Relaxed structures: amorphous In83Mg12Sn5 oxide

A learned potential made each cell by melting and quenching, and DFT then relaxed it at 0 K.

A cell of the glass, with its volume free (In34Mg5O60Sn2), relaxed in r2SCAN+rVV10:
101
Lattice="10.9327 0 0 0 10.9327 0 0 0 10.9327" pbc="T T T"
Mg 8.117 0.779 0.137
O 0.749 1.292 0.201
O 9.099 9.912 0.219
In 7.706 5.485 0.261
O 1.233 9.044 0.346
In 10.085 3.259 0.581
O 3.898 0.441 0.888
O 3.048 4.168 0.869
O 5.699 5.638 0.923
In 0.558 7.088 0.858
O 7.572 7.586 0.882
In 2.474 2.094 1.012
O 6.714 10.766 1.231
O 8.952 1.797 1.609
In 3.069 9.549 1.731
O 6.263 2.915 1.824
O 4.16 7.641 1.833
Sn 4.697 4.105 1.903
O 8.892 4.634 1.877
O 0.615 3.021 2.095
In 8.239 9.369 2.057
Mg 6.074 7.325 2.162
O 1.308 5.952 2.36
O 10.044 7.973 2.412
In 5.448 0.955 2.48
O 3.732 2.358 2.801
O 1.333 0.141 2.862
In 10.558 1.286 2.876
In 9.081 6.319 3.145
In 7.92 3.018 3.161
O 6.684 8.838 3.25
O 2.091 8.533 3.301
O 7.062 6.185 3.401
In 3.023 6.719 3.447
O 9.453 10.437 3.508
O 4.18 10.542 3.536
In 0.777 4.41 3.632
O 4.454 5.123 3.553
In 0.28 9.248 3.779
O 6.723 1.31 4.183
In 2.694 1.045 4.277
O 9.492 2.251 4.428
O 10.037 5.245 4.6
In 5.432 9.326 4.721
O 1.415 2.793 4.814
O 7.159 3.985 4.937
Sn 5.882 5.7 4.923
O 2.03 5.589 5.013
O 4.604 7.357 5.062
In 8.404 0.359 5.219
O 10.577 8.265 5.562
O 1.88 10.61 5.721
O 3.955 1.958 5.919
In 5.957 2.572 5.945
Mg 8.773 4.734 6.036
O 7.394 9.43 5.98
Mg 10.799 2.227 6.094
In 2.746 3.813 6.233
O 4.767 4.68 6.301
O 10.075 0.431 6.423
O 7.241 6.276 6.371
In 0.831 6.502 6.455
O 4.545 9.745 6.585
In 8.676 7.891 6.681
O 7.243 1.13 6.896
Mg 3.856 7.89 6.859
In 0.316 9.789 6.994
O 9.846 6.162 7.164
In 3.04 0.462 7.287
O 1.553 2.09 7.277
O 9.583 3.435 7.332
O 1.92 8.102 7.366
In 6.283 10.346 7.608
O 1.81 5.01 7.69
O 6.455 3.447 7.899
In 5.933 5.559 8.072
O 9.668 8.874 8.298
In 8.179 2.302 8.484
O 4.646 7.19 8.487
O 4.646 0.582 8.603
O 1.398 10.476 8.748
In 9.828 5.119 8.924
In 0.784 2.06 9.124
O 7.608 6.292 9.201
In 5.024 2.612 9.321
In 2.272 8.564 9.393
O 6.801 9.468 9.354
O 4.632 4.688 9.543
O 9.672 1.258 9.558
O 2.901 2.495 9.732
In 2.486 4.652 9.685
In 8.417 8.215 9.922
O 6.689 1.512 9.958
O 0.414 4.005 9.972
O 8.573 3.853 10.121
O 2.268 6.655 10.369
In 10.872 10.471 10.367
O 9.94 6.602 10.5
O 3.966 8.999 10.516
In 5.384 10.566 10.479
In 4.439 6.883 10.626

A cell of the glass, with its volume free (In34Mg5O60Sn2), relaxed in r2SCAN+rVV10:
101
Lattice="11.0504 0 0 0 11.0504 0 0 0 11.0504" pbc="T T T"
O 4.573 0.965 0.009
O 1.506 5.147 0.027
O 10.507 10.979 0.567
O 9.229 5.962 0.741
O 7.973 0.994 0.834
O 10.213 2.888 0.772
In 2.144 7.077 0.893
O 8.536 9.176 0.88
In 3.377 3.801 1.087
In 3.706 10.354 1.067
O 7.474 3.634 1.235
In 11 4.714 1.335
In 10.129 7.799 1.337
In 6.017 1.473 1.427
In 0.752 1.604 1.39
O 3.843 5.826 1.489
O 6.356 6.899 1.504
In 6.775 8.903 2.01
O 2.128 0.239 2.105
O 3.043 8.577 2.067
O 5.526 10.502 2.062
O 1.641 3.429 2.226
O 0.547 6.497 2.305
O 4.656 2.749 2.364
In 7.764 5.484 2.432
In 9.552 10.599 2.388
In 8.839 2.642 2.509
O 10.884 9.111 2.861
In 4.917 6.46 3.135
O 10.343 1.347 3.17
O 9.632 4.483 3.161
O 8.833 7.18 3.275
In 1.694 9.76 3.444
O 7.094 1.752 3.505
O 7.988 10.02 3.61
O 6.195 8.038 3.925
O 6.236 4.995 3.989
Mg 2.174 3.986 4.059
In 10.49 6.268 4.193
In 5.322 2.725 4.371
Mg 8.031 8.297 4.645
O 3.076 9.244 4.933
Sn 7.57 0.433 4.986
O 1.299 5.536 4.966
O 3.968 6.807 4.994
Mg 10.946 1.459 5.149
O 3.902 4.029 5.142
O 1.301 2.819 5.308
O 0.938 10.777 5.293
O 4.031 1.226 5.419
In 5.028 8.832 5.404
O 0.06 7.883 5.64
O 9.387 0.309 5.679
In 2.093 7.284 5.927
O 6.363 10.326 6.031
O 9.567 5.352 6.083
O 6.978 2.002 6.183
In 5.202 5.579 6.152
In 2.805 10.72 6.411
In 0.332 4.352 6.509
O 8.622 8.48 6.496
In 10.473 9.782 6.451
In 3.012 2.702 6.61
O 10.159 2.628 6.838
O 5.526 7.689 7.097
In 8.28 3.407 7.292
O 6.62 4.655 7.334
In 9.892 6.961 7.357
O 2.51 8.59 7.504
In 6.107 0.771 7.764
O 1.915 0.978 7.76
O 3.978 5.003 7.795
O 0.846 6.289 7.88
O 4.516 2.242 8.04
O 4.379 10.61 7.985
O 1.517 3.587 8.071
In 7.141 8.512 8.177
O 10.983 9.438 8.476
In 0.234 1.993 8.616
In 4.139 8.671 8.847
O 7.391 10.468 8.781
Sn 5.388 3.899 8.881
O 8.697 7.367 8.995
Mg 1.268 7.902 8.953
O 6.907 2.477 9.068
O 9.131 4.227 9.125
In 2.383 5.128 9.19
O 9.533 1.243 9.327
In 3.343 1.049 9.423
O 5.828 8.237 9.947
O 3.147 7.048 9.956
In 8.099 5.766 10.078
O 3.757 3.649 10.153
O 6.133 5.236 10.162
O 2.859 9.956 10.187
In 0.798 10.269 10.254
O 1.417 1.378 10.371
In 8.668 10.676 10.367
In 8.504 2.704 10.499
O 0.588 8.173 10.881
Mg 5.106 6.671 10.961

A cell of the glass, with its volume free (In34Mg5O60Sn2), relaxed in r2SCAN+rVV10:
101
Lattice="11.0156 0 0 0 11.0156 0 0 0 11.0156" pbc="T T T"
O 6.951 2.978 0.023
O 1.98 1.39 0.057
O 1.935 7.257 0.155
O 4.888 7.408 0.157
O 8.403 7.935 0.224
O 4.288 3.774 0.332
In 3.563 5.807 0.326
O 10.695 10.461 0.441
O 9.541 2.098 0.541
In 4.27 9.492 0.462
O 1.41 3.929 0.643
Mg 7.77 1.3 0.666
Sn 0.716 5.917 1.106
O 6.463 5.649 1.189
O 7.595 10.41 1.19
In 1.588 10.614 1.172
In 9.425 9.291 1.484
O 4.191 0.488 1.571
In 3.147 2.361 1.605
In 8.55 6.063 1.57
In 0.03 2.687 1.721
In 6.015 3.738 1.903
O 10.537 7.381 1.903
Mg 5.83 7.303 1.991
O 10.214 4.736 2.086
O 2.439 5.877 2.155
O 5.084 9.039 2.335
O 6.861 1.85 2.48
In 5.979 10.939 2.569
O 1.288 1.267 2.658
O 2.036 9.248 2.675
O 7.66 7.372 2.978
O 4.2 3.558 3.06
O 7.525 4.401 3.437
O 10.074 9.716 3.451
O 9.863 2.261 3.591
O 4.8 6.568 3.612
In 0.566 8.139 3.766
In 3.678 8.465 3.833
In 3.088 5.264 4
O 7.275 10.521 4.131
In 10.281 4.447 4.239
In 10.989 0.606 4.277
In 7.877 2.409 4.268
O 1.327 4.093 4.421
In 8.332 8.789 4.396
In 6.634 6.005 4.451
O 10.369 6.506 4.643
O 2.22 7.233 4.731
O 4.316 10.123 4.907
O 3.266 1.979 5.529
O 0.892 10.114 5.465
Mg 6.022 10.77 5.53
O 6.877 7.696 5.604
O 6.52 1.694 5.653
In 2.713 0.007 5.836
O 8.975 3.791 5.783
O 0.557 1.814 5.986
O 3.459 4.638 6.147
O 6.007 4.848 6.119
O 9.533 8.629 6.105
In 4.966 2.948 6.174
Sn 1.869 3.31 6.257
In 10.83 6.561 6.636
O 9.138 0.669 6.751
In 10.038 2.517 7.236
O 0.521 4.597 7.212
In 7.643 4.803 7.348
In 7.805 8.269 7.347
In 10.507 10.014 7.311
O 6.591 10.166 7.259
In 4.272 5.839 7.681
O 8.941 6.351 7.684
O 3.429 10.739 7.726
O 3.684 7.803 7.827
In 7.338 1.07 7.868
O 5.415 2.088 8.074
O 0.401 7.859 8.133
O 2.4 2.741 8.221
O 8.113 3.071 8.291
In 4.927 9.396 8.298
O 0.417 0.176 8.65
O 5.895 5.149 8.844
O 9.118 9.079 8.845
O 6.522 7.966 8.96
In 2.336 0.753 9.127
O 10.613 2.778 9.243
O 2.899 5.521 9.276
In 2.122 7.878 9.254
In 1.252 4.112 9.386
In 9.673 7.147 9.597
O 8.207 0.612 9.743
In 5.421 3.261 9.7
Mg 10.238 0.81 10.083
O 5.505 10.348 10.063
In 8.893 3.59 10.213
O 10.97 5.652 10.237
In 7.491 9.649 10.156
Mg 6.521 6.462 10.277
O 2.583 9.761 10.298
O 8.368 5.551 10.41

A cell of the glass, with its volume free (In34Mg5O60Sn2), relaxed in r2SCAN+rVV10:
101
Lattice="10.9718 0 0 0 10.9718 0 0 0 10.9718" pbc="T T T"
In 7.105 6.617 0.102
Mg 9.463 8.787 0.149
In 10.51 5.937 0.53
O 0.841 1.9 0.674
O 10.965 9.941 0.667
O 2.936 10.108 0.717
O 9.084 1.584 0.839
Mg 2.742 6.29 0.864
O 3.541 2.22 1.023
In 4.91 9.375 0.992
O 6.622 2.591 1.063
O 9.171 4.395 1.259
O 8.884 7.177 1.252
In 7.291 0.582 1.478
O 6.02 5.572 1.566
Mg 2.262 0.762 1.724
O 3.764 7.703 1.758
O 8.482 9.851 1.782
O 1.03 6.82 1.894
In 10.238 2.781 2.133
O 5.396 0.091 2.333
In 7.067 4.108 2.546
O 3.238 5.237 2.557
O 6.186 8.372 2.55
In 2.191 8.561 2.724
In 10.301 10.413 2.715
In 3.679 3.244 2.904
O 0.783 3.781 3.01
O 1.397 10.381 3.048
In 5.034 6.623 3.052
In 8.175 7.896 3.136
O 2.548 1.699 3.595
Sn 1.327 5.568 3.612
O 10.476 1.305 3.691
O 8.584 3.413 3.751
O 5.499 3.427 3.904
O 7.393 6.057 4.075
In 5.729 10.006 4.058
O 9.658 9.041 4.208
O 10.482 6.24 4.305
O 3.728 9.27 4.278
O 1.825 7.316 4.446
O 7.405 0.526 4.589
In 2.564 0.026 4.823
Mg 1.107 2.684 4.774
O 2.301 4.32 5.019
In 9.044 1.883 5.111
In 9.071 5.032 5.098
O 4.652 6.662 5.115
O 7.001 8.668 5.081
Mg 10.945 7.928 5.321
In 5.943 2.047 5.405
O 4.676 0.373 5.605
O 1.33 9.446 5.787
O 10.374 3.414 5.889
In 8.451 9.829 5.928
In 3.035 8.065 5.954
In 6.567 6.893 6.144
In 3.829 5.002 6.184
O 1.68 1.269 6.337
O 7.592 2.577 6.642
O 9.577 0.531 6.697
O 4.626 3.124 6.781
O 8.308 5.979 6.815
O 9.905 8.686 7.004
In 0.398 10.508 7.242
O 0.164 5.947 7.372
O 2.901 6.436 7.416
In 4.906 10.39 7.464
O 7.011 10.748 7.482
O 5.408 5.728 7.559
O 5.994 8.423 7.687
In 3.006 2.114 7.775
O 3.357 9.074 7.761
In 10.614 3.92 7.919
Sn 8.201 1.254 8.157
In 9.503 6.955 8.297
In 5.863 3.959 8.484
O 1.544 3.346 8.592
In 4.452 7.395 8.727
O 4.169 0.779 8.83
In 1.475 6.176 8.961
O 9.653 2.367 9.055
O 0.984 10.815 9.151
O 6.863 2.266 9.301
In 7.057 9.458 9.315
O 8.815 10.738 9.489
O 4.108 3.397 9.576
O 9.808 5.095 9.593
O 8.305 7.884 9.739
O 7.021 4.94 9.899
O 0.084 7.634 9.981
O 2.839 7.376 10.099
In 1.624 9.19 10.349
In 10.496 0.731 10.439
O 5.657 8.045 10.427
In 8.329 3.438 10.544
In 5.107 1.74 10.586
In 2.198 3.184 10.632
O 6.122 10.775 10.744
O 1.507 5.103 10.832

A cell of the glass, with its volume free (In34Mg5O60Sn2), relaxed in r2SCAN+rVV10:
101
Lattice="11.0369 0 0 0 11.0369 0 0 0 11.0369" pbc="T T T"
O 7.463 0.765 0.034
Mg 3.276 2.209 0.009
O 7.859 3.651 0.277
In 0.425 6.678 0.473
In 7.397 7.733 0.519
O 5.293 2.417 0.635
O 2.722 4.056 0.643
O 2.911 6.971 0.584
O 10.099 10.92 0.905
O 3.576 0.602 1.129
Sn 0.794 3.523 1.316
In 8.725 1.286 1.604
O 4.898 5.323 1.787
In 2.093 10.357 1.838
In 6.44 3.829 1.917
O 0.655 8.184 1.911
O 5.959 10.602 1.872
O 0.323 5.351 2.041
O 8.423 8.521 2.139
O 10.287 2.649 2.301
In 4.06 7.435 2.321
O 6.055 7.883 2.404
O 8.018 5.234 2.479
In 10.194 9.529 2.63
In 4.85 1.012 2.876
O 1.833 2.983 3.005
In 3.398 4.424 2.964
O 3.378 9.245 3.05
O 7.662 2.487 3.059
Sn 7.023 9.657 3.232
O 0.736 10.775 3.321
O 8.662 10.907 3.358
O 4.924 3.007 3.584
O 2.75 6.417 3.595
In 0.659 6.714 3.615
In 9.239 3.955 3.691
In 7.227 6.57 3.785
In 0.649 1.595 4.127
O 3.214 0.767 4.168
O 5.484 5.604 4.355
O 10.546 8.242 4.432
O 6.177 0.092 4.553
Mg 7.962 1.237 4.606
O 10.754 5.069 4.742
O 7.373 8.385 4.755
Mg 3.447 2.486 5.045
In 3.137 9.948 5.03
O 9.84 2.094 5.053
O 3.017 4.425 5.185
O 8.062 5.123 5.292
In 6.154 3.958 5.582
In 3.958 6.261 5.591
O 1.65 2.198 5.93
O 3.559 8.183 6.044
In 1.182 4.316 6.124
O 7.409 2.366 6.166
In 0.24 8.6 6.313
O 1.433 10.22 6.37
O 4.708 2.533 6.501
In 9.561 5.728 6.638
O 0.82 6.607 6.613
In 7.755 8.863 6.679
In 5.905 0.856 6.785
O 4.064 10.743 6.935
O 5.106 5.183 7.022
In 9.46 2.231 7.133
O 7.811 10.844 7.059
O 9.489 7.839 7.236
In 2.223 0.837 7.486
O 10.56 4.037 7.482
O 6.208 7.852 7.48
In 4.483 8.869 7.876
Mg 4.03 3.651 7.98
O 2.238 4.571 8.052
O 0.307 1.434 8.338
Mg 1.785 6.429 8.277
O 8.266 5.494 8.38
In 6.238 6.042 8.542
O 3.489 7.19 8.776
O 10.08 10.164 8.882
O 5.981 0.851 8.954
O 3.016 2.124 8.991
O 8.619 2.149 8.996
In 1.061 3.231 9.149
In 8.109 11.01 9.23
In 9.698 8.204 9.373
O 5.253 4.198 9.451
O 0.73 7.482 9.584
O 7.771 8.966 9.858
O 4.462 9.563 9.885
In 6.657 2.606 9.967
In 0.122 0.313 10.224
In 9.06 4.781 10.153
In 2.697 8.493 10.232
O 0.061 4.51 10.542
O 6.028 6.589 10.54
In 4.221 5.422 10.85
O 9.33 6.776 10.9
O 1.623 10.075 10.858
In 5.372 0.048 10.953
O 1.125 2.026 11.03

A cell of the glass, with its volume free (In34Mg5O60Sn2), relaxed in r2SCAN+rVV10:
101
Lattice="10.9913 0 0 0 10.9913 0 0 0 10.9913" pbc="T T T"
O 0.242 2.857 0.147
O 5.408 3.08 0.108
O 0.752 0.113 0.462
O 9.434 8.238 0.511
In 2.512 9.761 0.457
O 0.604 5.88 0.585
O 8.949 0.269 0.704
In 10.067 4.362 1.096
O 3.513 7.818 1.18
In 7.328 1.583 1.331
O 5.715 0.258 1.358
Mg 4.176 3.679 1.525
O 8.403 3.25 1.621
O 7.125 6.258 1.746
O 0.996 8.791 1.739
In 1.269 1.716 1.789
In 10.733 7.172 1.999
In 10.302 10.152 1.965
Mg 5.245 7.174 2.064
O 3.007 10.464 2.408
O 2.998 2.504 2.502
O 4.812 5.206 2.495
In 7.002 4.436 2.715
O 6.618 8.499 2.708
In 4.344 0.966 2.839
O 5.839 2.615 2.814
O 0.174 3.356 2.753
O 9.554 5.66 2.887
In 2.565 8.476 3.171
O 0.102 0.654 3.258
O 9.732 8.62 3.416
O 8.017 0.847 3.465
In 8.067 7.221 3.517
In 6.826 10.196 3.661
O 1.03 6.789 3.822
In 9.747 2.174 3.947
O 4.206 7.487 3.98
In 0.908 4.721 4.096
O 8.136 3.485 4.35
In 4.316 5.257 4.451
O 5.28 0.388 4.676
O 6.778 5.86 4.687
O 1.422 9.291 4.716
In 6.651 2.113 4.802
O 2.542 4.528 5.349
Mg 8.934 4.956 5.33
Sn 10.975 7.999 5.278
In 1.037 0.095 5.549
O 5.273 3.562 5.531
O 10.596 3.954 5.467
O 9.265 6.898 5.501
O 6.83 9.191 5.523
O 10.237 1.196 5.842
In 5.217 7.857 5.77
O 1.932 1.902 6.014
O 4.4 6.024 6.427
O 9.905 9.399 6.354
In 3.715 2.727 6.589
O 7.231 1.31 6.674
In 6.38 5.127 6.806
O 1.161 7.277 6.817
In 5.753 10.728 6.896
In 8.26 8.193 6.988
In 0.116 2.747 7.074
In 9.05 0.187 7.242
O 8.378 4.533 7.177
In 2.391 5.64 7.243
O 4.389 9.056 7.311
O 1.587 10.215 7.41
O 6.526 7.149 7.473
O 4.432 1.128 7.794
Mg 2.342 8.511 7.908
O 7.419 9.939 8.02
O 6.03 3.742 8.31
O 3.313 3.954 8.306
O 0.649 4.575 8.302
O 9.393 2.06 8.439
Mg 7.472 2.466 8.365
In 9.687 5.286 8.566
In 2.631 0.414 8.661
O 1.019 1.764 8.698
O 9.262 7.325 8.687
O 3.28 6.867 8.858
In 5.182 7.953 9.052
O 9.77 10.364 9.187
Sn 4.862 4.423 9.725
In 10.557 8.532 9.747
In 1.827 3.376 9.836
O 6.99 1.145 9.913
O 1.566 8.502 9.879
O 3.935 10.104 9.905
In 10.422 1.173 10.104
O 5.722 6.146 10.14
In 7.812 10.207 10.155
In 4.975 1.008 10.429
O 6.655 8.561 10.418
O 2.991 1.636 10.475
O 8.917 5.117 10.455
In 2.408 6.654 10.827
In 7.753 6.816 10.836
O 3.17 4.651 10.942
